Relaxed structures: Fd-3m LaPt2(110) on F-43m CdSe(110)

2 cells of LaPt2(110) on 3 of CdSe(110), with [001] along [1-1-2]; the film is strained by −4.1% and −4.1% in the plane and +5.2% along its normal. The learned potential PET-MAD placed the film on the substrate, for up to three pairs of terminations. DFT then relaxed up to 6 Å on each side of the interface, with the rest of the substrate held and the rest of the film rigid, and the same atoms of each slab alone.

The interface (33 Cd, 20 La, 40 Pt and 33 Se atoms), relaxed in r2SCAN+rVV10:
126
Lattice="4.3211 6.1109 0 -8.6421 6.1109 0 0 0 50.4" pbc="T T F"
Se -2.155 1.693 6.56
Se -6.476 7.804 6.56
Se -2.155 7.804 6.56
Cd 0.005 0.479 7.292
Cd -4.316 6.59 7.292
Cd 0.005 6.59 7.292
Cd -2.156 3.071 8.784
Cd 2.165 3.071 8.784
Cd -2.156 9.182 8.784
Se -4.318 4.598 8.954
Se 0.003 4.598 8.954
Se -4.318 10.708 8.954
Se -2.156 1.574 11.021
Se -6.477 7.685 11.021
Se -2.156 7.685 11.021
Cd 0.005 0.041 11.11
Cd -4.316 6.152 11.11
Cd 0.005 6.152 11.11
Cd -2.16 3.055 13.216
Cd 2.16 3.055 13.216
Se -4.321 4.583 13.216
Se 0 4.583 13.216
Cd -2.16 9.166 13.216
Se -4.321 10.694 13.216
Cd 0 0 15.377
Se -2.161 1.528 15.377
Cd -4.321 6.111 15.377
Cd 0 6.111 15.377
Se -6.482 7.639 15.377
Se -2.161 7.639 15.377
Cd -2.16 3.055 17.537
Cd 2.16 3.055 17.537
Se -4.321 4.583 17.537
Se 0 4.583 17.537
Cd -2.16 9.166 17.537
Se -4.321 10.694 17.537
Cd 0 0 19.698
Se -2.16 1.528 19.698
Cd -4.321 6.111 19.698
Cd 0 6.111 19.698
Se -6.482 7.639 19.698
Se -2.161 7.639 19.698
Cd -2.16 3.055 21.858
Cd 2.16 3.055 21.858
Se -4.321 4.583 21.858
Se 0 4.583 21.858
Cd -2.16 9.166 21.858
Se -4.321 10.694 21.858
Se 2.144 7.54 23.88
Cd -0.056 6.103 23.992
Cd -8.546 6.171 23.985
Se -2.211 7.589 23.992
Cd -4.388 6.061 24.072
Se -6.434 7.748 24.078
Cd -2.397 3.059 25.897
Cd 2.291 3.341 26.125
Se -0.155 4.515 26.116
Cd -2.19 9.128 26.111
Se -4.143 10.857 26.172
Se -4.412 4.637 26.356
Se 2.392 7.19 27.652
Cd -0.187 6.212 28.154
Se -2.523 7.641 28.377
Se -6.517 8.397 28.51
Cd -7.944 5.755 28.664
Cd -4.272 3.621 28.956
La -0.611 3.112 29.259
Pt 1.57 6.613 30.095
Pt -2.818 9.475 30.116
La -4.717 7.007 30.395
La 2.893 4.298 31.053
Pt -2.662 2.994 31.312
Pt -7.224 5.736 31.309
La -1.063 7.219 31.287
Pt -0.477 1.352 31.379
Pt -4.88 4.362 31.472
Pt -6.804 8.135 32.647
Pt -2.692 5.298 32.725
Pt 1.646 6.768 32.804
Pt -2.657 9.696 32.908
La -0.838 3.131 33.715
La -5.307 6.032 34.028
Pt 1.71 4.424 34.13
La -4.314 12.005 34.149
Pt -0.48 5.992 34.232
La 0.084 8.997 34.236
Pt -2.655 7.464 34.313
Pt -4.818 8.977 34.253
Pt -2.629 5.124 35.637
Pt 1.691 6.698 35.636
Pt -7.043 8.238 35.608
Pt -2.671 9.745 35.692
Pt -0.509 1.327 37.057
Pt -2.668 2.853 37.055
La 0.007 4.346 37.056
Pt -4.83 4.383 37.057
Pt -6.989 5.909 37.055
La -4.314 7.402 37.056
La -1.024 7.475 37.058
La -5.346 10.53 37.058
Pt -2.67 5.143 38.509
Pt 1.651 6.674 38.507
Pt -6.991 8.199 38.509
Pt -2.67 9.729 38.507
Pt 1.677 4.387 39.934
Pt -0.51 5.931 39.928
Pt -2.644 7.442 39.934
Pt -4.831 8.987 39.928
La 0.053 8.997 39.914
La -4.269 12.053 39.914
La -0.904 3.061 40.2
La -5.225 6.116 40.2
Pt 1.676 6.711 41.249
Pt -2.646 9.767 41.249
Pt -2.55 5.301 41.692
Pt -6.871 8.357 41.692
Pt -0.521 1.3 42.746
Pt -2.735 2.828 42.749
Pt -4.843 4.355 42.746
Pt -7.056 5.883 42.749
La -1.097 7.421 42.914
La -5.419 10.477 42.914
La -0.392 3.85 43.884
Pt 1.275 6.187 43.881
La -4.714 6.905 43.884
Pt -3.046 9.242 43.881

The strained slab of Fd-3m LaPt2(110) alone (20 La and 40 Pt atoms), relaxed in r2SCAN+rVV10:
60
Lattice="4.3211 6.1109 0 -8.6421 6.1109 0 0 0 26.88" pbc="T T F"
Pt 1.355 6.303 6.628
Pt -2.966 9.359 6.628
La -0.305 3.959 6.705
La -4.626 7.014 6.705
Pt -0.513 1.352 7.745
Pt -2.692 2.889 7.747
Pt -4.834 4.407 7.745
Pt -7.013 5.944 7.747
La -1.033 7.509 7.66
La -5.354 10.565 7.66
Pt -2.546 5.367 8.814
Pt -6.867 8.422 8.814
Pt 1.699 6.785 9.305
Pt -2.622 9.841 9.305
La -0.915 3.089 10.323
La -5.236 6.145 10.323
Pt 1.679 4.437 10.573
Pt -0.509 5.986 10.572
Pt -2.642 7.493 10.573
Pt -4.831 9.042 10.572
La 0.058 9.048 10.611
La -4.263 12.104 10.611
Pt -2.694 5.157 11.969
Pt -7.015 8.212 11.969
Pt 1.626 6.683 12.07
Pt -2.695 9.738 12.07
Pt -0.525 1.35 13.43
Pt -2.684 2.877 13.428
Pt -4.847 4.405 13.43
La -0.009 4.369 13.429
Pt -7.005 5.932 13.428
La -4.33 7.425 13.429
La -1.04 7.498 13.431
La -5.362 10.553 13.431
Pt -2.686 5.166 14.881
Pt 1.635 6.697 14.88
Pt -7.007 8.222 14.881
Pt -2.687 9.752 14.88
Pt 1.661 4.41 16.307
Pt -0.526 5.954 16.301
Pt -2.66 7.465 16.307
Pt -4.847 9.01 16.301
La 0.036 9.02 16.287
La -4.285 12.076 16.287
La -0.92 3.084 16.572
La -5.242 6.139 16.572
Pt 1.659 6.734 17.621
Pt -2.662 9.79 17.621
Pt -2.566 5.324 18.065
Pt -6.887 8.38 18.065
Pt -0.538 1.323 19.119
Pt -2.751 2.851 19.122
Pt -4.859 4.378 19.119
Pt -7.072 5.907 19.122
La -1.114 7.444 19.287
La -5.435 10.5 19.287
La -0.408 3.873 20.257
Pt 1.259 6.21 20.253
La -4.73 6.928 20.257
Pt -3.062 9.265 20.253

The interface (33 Cd, 20 La, 40 Pt and 33 Se atoms), relaxed in r2SCAN+rVV10:
126
Lattice="4.3211 6.1109 0 -8.6421 6.1109 0 0 0 51.2" pbc="T T F"
Se -2.155 1.693 6.764
Se -6.476 7.804 6.764
Se -2.155 7.804 6.764
Cd 0.005 0.479 7.496
Cd -4.316 6.59 7.496
Cd 0.005 6.59 7.496
Cd -2.156 3.071 8.988
Cd 2.165 3.071 8.988
Cd -2.156 9.182 8.988
Se -4.318 4.598 9.158
Se 0.003 4.598 9.158
Se -4.318 10.708 9.158
Se -2.156 1.574 11.226
Se -6.477 7.685 11.226
Se -2.156 7.685 11.226
Cd 0.005 0.041 11.315
Cd -4.316 6.152 11.315
Cd 0.005 6.152 11.315
Cd -2.16 3.055 13.42
Cd 2.16 3.055 13.42
Se -4.321 4.583 13.42
Se 0 4.583 13.42
Cd -2.16 9.166 13.42
Se -4.321 10.694 13.42
Cd 0 0 15.581
Se -2.161 1.528 15.581
Cd -4.321 6.111 15.581
Cd 0 6.111 15.581
Se -6.482 7.639 15.581
Se -2.161 7.639 15.581
Cd -2.16 3.055 17.741
Cd 2.16 3.055 17.741
Se -4.321 4.583 17.741
Se 0 4.583 17.741
Cd -2.16 9.166 17.741
Se -4.321 10.694 17.741
Cd 0 0 19.902
Se -2.16 1.528 19.902
Cd -4.321 6.111 19.902
Cd 0 6.111 19.902
Se -6.482 7.639 19.902
Se -2.161 7.639 19.902
Cd -2.16 3.055 22.062
Cd 2.16 3.055 22.062
Se -4.321 4.583 22.062
Se 0 4.583 22.062
Cd -2.16 9.166 22.062
Se -4.321 10.694 22.062
Se -2.107 7.496 24.094
Se 2.129 7.529 24.111
Cd -8.584 6.133 24.233
Cd -4.381 6.151 24.187
Cd 0.032 5.937 24.342
Se -6.472 7.737 24.259
Cd -2.165 9.111 26.06
Cd -2.315 2.883 26.291
Cd 2.225 3.292 26.34
Se -4.332 4.678 26.383
Se -0.176 4.449 26.527
Se -4.122 10.816 26.454
Se 2.042 6.869 27.897
Se -1.637 8.213 28.545
Se -5.994 8.134 28.599
Cd -3.259 5.671 28.731
La -6.465 5.148 28.832
Cd -0.133 1.522 29.072
Cd -0.566 4.844 29.231
La 0.995 7.966 30.399
La 2.473 4.143 30.92
Pt -4.976 5.674 31.099
Pt -7.195 7.14 31.155
La -2.583 7.665 31.241
Pt -2.633 4.534 31.267
Pt -0.43 2.974 31.382
Pt -0.168 5.637 31.81
Pt 3.437 6.583 32.44
Pt -0.617 9.544 32.579
Pt -5.125 7.922 32.674
La -6.905 5.487 33.539
La -2.406 2.568 33.861
Pt -0.751 7.213 33.926
Pt -5.126 10.275 33.916
La 0.894 2.708 34.005
Pt 1.402 5.716 33.961
Pt -2.906 8.742 34.045
La -3.39 5.701 34.068
Pt -0.729 4.959 35.455
Pt 3.587 6.436 35.452
Pt -5.065 8.028 35.483
Pt -0.74 9.493 35.481
Pt -0.726 2.667 36.857
Pt -2.885 4.193 36.855
La 1.948 4.158 36.858
Pt -5.047 5.722 36.857
Pt -7.206 7.249 36.855
La -2.373 7.214 36.858
La 0.921 7.284 36.856
La -3.4 10.34 36.856
Pt -0.726 4.959 38.307
Pt 3.598 6.487 38.308
Pt -5.047 8.014 38.307
Pt -0.723 9.542 38.308
Pt 1.431 5.696 39.698
Pt -0.758 7.239 39.689
Pt -2.89 8.751 39.698
Pt -5.079 10.294 39.689
La 0.885 2.663 39.753
La -3.436 5.718 39.753
La -2.512 2.445 40.133
La -6.833 5.5 40.133
Pt -0.741 4.95 41.052
Pt -5.062 8.005 41.052
Pt 3.602 6.497 41.194
Pt -0.719 9.553 41.194
Pt -0.669 2.765 42.585
Pt -2.82 4.295 42.592
Pt -4.99 5.821 42.585
Pt -7.141 7.351 42.592
La 2.071 4.36 42.777
La -2.25 7.415 42.777
Pt -0.406 5.433 43.678
Pt -4.727 8.488 43.678
Pt 3.611 6.523 43.959
Pt -0.711 9.579 43.959
La 1.294 7.83 44.476
La -3.027 10.885 44.476

The strained slab of Fd-3m LaPt2(110) alone (20 La and 40 Pt atoms), relaxed in r2SCAN+rVV10:
60
Lattice="4.3211 6.1109 0 -8.6421 6.1109 0 0 0 26.88" pbc="T T F"
La 1.815 3.985 6.646
La -2.506 7.041 6.646
La 1.026 7.452 6.642
La -3.296 10.508 6.642
Pt -0.738 2.665 7.257
Pt -2.898 4.194 7.258
Pt -5.059 5.721 7.257
Pt -7.219 7.249 7.258
Pt -0.555 5.216 8.007
Pt 3.397 6.222 7.984
Pt -4.876 8.271 8.007
Pt -0.923 9.277 7.984
Pt 1.429 5.722 9.719
Pt -0.735 7.255 9.719
Pt -2.893 8.777 9.719
Pt -5.056 10.31 9.719
La -2.422 2.575 9.814
La 0.953 2.765 9.829
La -6.743 5.631 9.814
La -3.368 5.821 9.829
Pt -0.722 4.981 11.247
Pt 3.579 6.481 11.241
Pt -5.043 8.037 11.247
Pt -0.742 9.537 11.241
Pt -0.732 2.678 12.666
Pt -2.89 4.205 12.664
La 1.943 4.169 12.667
Pt -5.053 5.733 12.666
La -2.378 7.225 12.667
Pt -7.211 7.26 12.664
La 0.915 7.296 12.665
La -3.406 10.351 12.665
Pt -0.731 4.97 14.116
Pt 3.592 6.498 14.117
Pt -5.053 8.025 14.116
Pt -0.729 9.553 14.117
Pt 1.426 5.707 15.507
Pt -0.764 7.25 15.498
Pt -2.895 8.762 15.507
Pt -5.085 10.305 15.498
La 0.88 2.674 15.562
La -3.442 5.729 15.562
La -2.518 2.456 15.942
La -6.839 5.512 15.942
Pt -0.746 4.961 16.861
Pt -5.067 8.016 16.861
Pt 3.597 6.509 17.003
Pt -0.724 9.564 17.003
Pt -0.674 2.777 18.394
Pt -2.825 4.307 18.401
Pt -4.995 5.832 18.394
Pt -7.146 7.362 18.401
La 2.066 4.371 18.586
La -2.255 7.426 18.586
Pt -0.411 5.444 19.486
Pt -4.732 8.5 19.486
Pt 3.605 6.534 19.768
Pt -0.716 9.59 19.768
La 1.289 7.841 20.285
La -3.032 10.896 20.285

The interface (33 Cd, 20 La, 40 Pt and 33 Se atoms), relaxed in r2SCAN+rVV10:
126
Lattice="4.3211 6.1109 0 -8.6421 6.1109 0 0 0 50.4" pbc="T T F"
Se -2.155 1.693 6.93
Se -6.476 7.804 6.93
Se -2.155 7.804 6.93
Cd 0.005 0.479 7.662
Cd -4.316 6.59 7.662
Cd 0.005 6.59 7.662
Cd -2.156 3.071 9.154
Cd 2.165 3.071 9.154
Cd -2.156 9.182 9.154
Se -4.318 4.598 9.324
Se 0.003 4.598 9.324
Se -4.318 10.708 9.324
Se -2.156 1.574 11.391
Se -6.477 7.685 11.391
Se -2.156 7.685 11.391
Cd 0.005 0.041 11.481
Cd -4.316 6.152 11.481
Cd 0.005 6.152 11.481
Cd -2.16 3.055 13.586
Cd 2.16 3.055 13.586
Se -4.321 4.583 13.586
Se 0 4.583 13.586
Cd -2.16 9.166 13.586
Se -4.321 10.694 13.586
Cd 0 0 15.747
Se -2.161 1.528 15.747
Cd -4.321 6.111 15.747
Cd 0 6.111 15.747
Se -6.482 7.639 15.747
Se -2.161 7.639 15.747
Cd -2.16 3.055 17.907
Cd 2.16 3.055 17.907
Se -4.321 4.583 17.907
Se 0 4.583 17.907
Cd -2.16 9.166 17.907
Se -4.321 10.694 17.907
Cd 0 0 20.068
Se -2.16 1.528 20.068
Cd -4.321 6.111 20.068
Cd 0 6.111 20.068
Se -6.482 7.639 20.068
Se -2.161 7.639 20.068
Cd -2.16 3.055 22.228
Cd 2.16 3.055 22.228
Se -4.321 4.583 22.228
Se 0 4.583 22.228
Cd -2.16 9.166 22.228
Se -4.321 10.694 22.228
Se -6.454 7.46 24.237
Cd -0.166 0.171 24.257
Se -2.057 7.622 24.32
Cd -4.191 6.102 24.378
Cd 0.093 6.081 24.414
Se -2.252 1.693 24.578
Se -4.362 10.524 26.112
Cd -1.994 9.456 26.215
Cd -6.561 9.019 26.3
Se -0.047 4.388 26.414
Se -4.163 4.814 26.742
Cd -2.126 2.828 27.121
Se -1.544 7.51 28.026
Cd -4.076 11.095 28.59
Cd -4.138 6.919 28.673
Se -6.399 8.257 28.829
Se 2.08 6.522 28.874
Cd -0.313 4.627 29.073
La -4.587 3.732 29.584
Pt -2.021 2.66 30.044
Pt -6.479 5.751 30.277
Pt 2.37 4.214 30.409
Pt -1.96 7.384 30.442
La -0.332 0.536 31.37
Pt -2.102 4.868 31.504
Pt -4.263 6.388 31.616
La 0.563 6.648 31.638
La -3.521 9.457 31.585
Pt 0.118 3.481 31.774
Pt -6.302 8.072 31.931
Pt -2.066 2.553 33.048
Pt 2.258 4.324 33.129
Pt -6.444 5.702 33.116
Pt -2.095 7.137 33.147
La -3.862 4.676 34.026
La 0.595 1.835 34.501
La -0.505 4.926 34.506
La -4.759 7.976 34.534
Pt -2.12 9.472 34.54
Pt 2.265 6.476 34.617
Pt 0.064 7.917 34.579
Pt -4.244 11.031 34.559
Pt -2.097 2.632 35.962
Pt 2.227 4.161 35.964
Pt -6.418 5.688 35.962
Pt -2.094 7.216 35.964
La -0.45 0.375 37.412
La -4.771 3.431 37.412
Pt 0.065 3.395 37.411
Pt -2.097 4.924 37.413
La 0.577 6.415 37.414
Pt -4.256 6.45 37.411
Pt -6.418 7.979 37.413
La -3.744 9.471 37.414
Pt -2.096 2.627 38.855
Pt 2.228 4.16 38.862
Pt -6.418 5.683 38.855
Pt -2.093 7.216 38.862
La 0.533 1.758 40.282
La -3.788 4.813 40.282
La -0.4 5.02 40.281
La -4.721 8.075 40.281
Pt 2.232 6.451 40.356
Pt 0.069 7.974 40.357
Pt -2.089 9.507 40.356
Pt -4.252 11.029 40.357
Pt 2.426 4.44 42.143
Pt -1.895 7.495 42.143
Pt -2.304 2.33 42.171
Pt -6.625 5.385 42.171
Pt 0.063 3.38 42.816
Pt -2.092 4.916 42.813
Pt -4.258 6.436 42.816
Pt -6.413 7.971 42.813
La -0.333 0.532 43.486
La -4.654 3.587 43.486
La 0.462 6.24 43.485
La -3.859 9.295 43.485

The strained slab of Fd-3m LaPt2(110) alone (20 La and 40 Pt atoms), relaxed in r2SCAN+rVV10:
60
Lattice="4.3211 6.1109 0 -8.6421 6.1109 0 0 0 26.88" pbc="T T F"
La -0.176 0.744 6.51
La -4.497 3.8 6.511
Pt -2.081 2.632 7.151
Pt -6.402 5.688 7.151
Pt 2.52 4.555 7.356
Pt -1.801 7.61 7.356
La 0.715 6.585 8.319
La -3.607 9.64 8.319
Pt 0.122 3.44 8.473
Pt -2.048 4.977 8.475
Pt -4.2 6.496 8.473
Pt -6.369 8.032 8.475
Pt -2.067 2.648 9.904
Pt -6.388 5.704 9.904
Pt 2.22 4.13 9.999
Pt -2.101 7.186 9.999
La 0.49 1.683 10.97
La -3.831 4.738 10.971
La -0.466 4.913 11.321
La -4.787 7.968 11.321
Pt 2.208 6.426 11.373
Pt 0.069 7.94 11.371
Pt -2.113 9.482 11.373
Pt -4.252 10.995 11.371
Pt -2.089 2.619 12.763
Pt 2.235 4.147 12.764
Pt -6.41 5.675 12.763
Pt -2.086 7.203 12.764
La -0.442 0.362 14.213
La -4.763 3.417 14.213
Pt 0.073 3.381 14.212
Pt -2.089 4.91 14.214
Pt -4.248 6.437 14.212
La 0.585 6.402 14.215
Pt -6.41 7.966 14.214
La -3.736 9.457 14.215
Pt -2.088 2.614 15.656
Pt 2.236 4.147 15.663
Pt -6.41 5.669 15.656
Pt -2.085 7.202 15.663
La 0.541 1.744 17.083
La -3.78 4.8 17.083
La -0.392 5.006 17.082
La -4.713 8.062 17.082
Pt 2.24 6.438 17.157
Pt 0.077 7.96 17.158
Pt -2.081 9.493 17.157
Pt -4.244 11.015 17.158
Pt 2.434 4.426 18.944
Pt -1.887 7.482 18.944
Pt -2.296 2.316 18.972
Pt -6.617 5.372 18.972
Pt 0.071 3.367 19.617
Pt -2.084 4.902 19.614
Pt -4.25 6.422 19.617
Pt -6.405 7.958 19.614
La -0.325 0.518 20.287
La -4.646 3.574 20.287
La 0.47 6.226 20.286
La -3.851 9.282 20.286
